Relaxed surfaces of CuCOBF4 (R3m)

Miller indices refer to the conventional cell with roughly a = 5.2 Å, c = 17.0 Å. A slab's termination, or an adsorbate's site, needn't be the most stable one. Unless it was free, the lattice is the bulk crystal's, which may come from another functional.

A (0001) slab (3 B, 3 C, 3 Cu, 12 F and 3 O atoms), relaxed in r2SCAN with the first 8 atoms held:
24
Lattice="5.149 0 0 -2.5745 4.4591 0 0 0 30.1521" pbc="T T F"
F 2.574 0.163 12.997
F 1.428 2.148 12.997
F 3.721 2.148 12.997
B 2.574 1.486 13.49
Cu 0 2.973 14.266
F 2.574 1.486 14.865
C 0 2.973 16.023
O 0 2.973 17.155
F 0 1.649 7.066
F -1.146 3.634 7.066
F 1.146 3.634 7.066
B 0 2.973 7.553
Cu 0 0 8.312
F 0 2.973 8.934
C 0 0 10.064
O 0 0 11.198
F 1.146 0.662 18.964
F 4.003 0.662 18.964
F 2.574 3.136 18.964
B 0 0 19.453
Cu 2.574 1.486 20.21
F 0 0 20.833
C 2.574 1.486 21.963
O 2.574 1.486 23.097

A (01-18) slab (6 B, 6 C, 6 Cu, 24 F and 6 O atoms), relaxed in r2SCAN with the first 20 atoms held:
48
Lattice="5.149 0 0 0 13.2861 0 0 0 27.4399" pbc="T T F"
C 0 1.405 11.4
B 0 8.24 11.785
Cu 2.574 9.916 11.816
F 0 6.835 11.934
O 0 1.91 12.413
F 1.428 4.621 13.037
F 3.721 4.621 13.037
F 0 8.853 13.015
C 2.574 10.7 13.389
B 2.574 4.249 13.774
Cu 0 5.925 13.805
F 2.574 2.844 13.923
O 2.574 11.205 14.403
F 1.146 0.63 15.026
F 4.003 0.63 15.026
F 2.574 4.862 15.005
C 0 6.709 15.378
B 0 0.258 15.764
Cu 2.574 1.934 15.794
F 0 12.139 15.912
F 1.158 3.454 7.231
F 3.991 3.454 7.231
B 0 2.995 7.932
F 0 1.612 7.959
Cu 2.574 4.375 8.336
F 1.426 12.607 9.011
F 3.723 12.607 9.011
F 0 3.539 9.197
C 2.574 5.452 9.736
B 2.574 12.225 9.755
Cu 0 0.522 9.874
F 2.574 10.832 9.905
O 2.574 6.102 10.657
F 1.143 8.612 11.035
F 4.006 8.612 11.035
F 2.574 12.859 10.972
O 0 7.163 16.411
F 1.423 9.846 16.721
F 3.726 9.846 16.721
F 0 0.89 16.983
F 2.574 7.949 17.283
C 2.574 2.722 17.368
B 2.574 9.303 17.404
Cu 0 10.916 17.705
O 2.574 3.217 18.386
F 2.574 9.764 18.699
C 0 11.641 19.3
O 0 12.102 20.336

A (01-15) slab (4 B, 4 C, 4 Cu, 16 F and 4 O atoms), relaxed in r2SCAN with the first 12 atoms held:
32
Lattice="5.149 0 0 2.5745 9.5057 0 0 0 25.218" pbc="T T F"
B 5.149 8.727 10.649
F 5.149 7.385 11.088
F 2.574 0.079 11.723
C 5.149 1.963 11.702
O 5.149 2.669 12.588
F 3.721 5.451 12.63
F 6.577 5.451 12.63
Cu 5.149 6.887 13.109
B 2.574 5.241 13.429
F 2.574 3.898 13.868
F 2.574 6.098 14.504
C 5.149 7.983 14.483
F 1.159 3.081 7.195
F 3.99 3.081 7.195
B 5.149 2.768 7.974
Cu 2.574 4.179 8.136
F 5.149 1.419 8.271
F 5.149 3.557 9.1
C 2.574 5.527 9.278
F 4.007 8.935 9.828
F 6.291 8.935 9.828
O 2.574 6.379 10.015
Cu 5.149 0.767 10.413
F 1.153 1.834 15.085
F 3.996 1.834 15.085
O 5.149 8.63 15.405
B 5.149 1.399 15.846
F 5.149 0.044 15.922
Cu 2.574 3.045 15.89
F 5.149 2.05 17.053
C 2.574 4.063 17.318
O 2.574 4.706 18.251
